Relaxed structures from a DFT study of gaseous PbMe2; name: dimethyllead

They can include metastable forms and fragments. An ion may have rearranged or come apart. Learned potentials proposed many of the starting structures.

The neutral form of PbMe2 (2 C, 6 H and 1 Pb atoms, singlet), relaxed in ωB97X-D3(BJ):
9
pbc="F F F"
Pb -1.506 -0.524 -0.01
C -0.03 0.079 -1.618
H -0.442 -0.002 -2.625
H 0.858 -0.556 -1.541
H 0.288 1.11 -1.441
C 0.005 -0.087 1.618
H -0.383 -0.276 2.619
H 0.894 -0.704 1.454
H 0.315 0.96 1.544

The cation of PbMe2 (2 C, 6 H and 1 Pb atoms, charge +1, doublet), relaxed in ωB97X-D3(BJ):
9
pbc="F F F"
Pb -1.088 -0.394 -0.009
C -0.014 0.096 -1.905
H -0.656 -0.089 -2.762
H 0.87 -0.544 -1.91
H 0.259 1.15 -1.819
C 0.024 -0.092 1.906
H -0.599 -0.367 2.752
H 0.911 -0.725 1.827
H 0.292 0.966 1.921

The anion of PbMe2 (2 C, 6 H and 1 Pb atoms, charge -1, doublet), relaxed in ωB97X-D3(BJ):
9
pbc="F F F"
Pb -1.546 -0.559 -0.012
C -0.017 0.084 -1.652
H -0.446 -0.014 -2.655
H 0.88 -0.542 -1.589
H 0.277 1.128 -1.495
C 0.019 -0.084 1.652
H -0.388 -0.287 2.649
H 0.914 -0.697 1.505
H 0.308 0.971 1.597
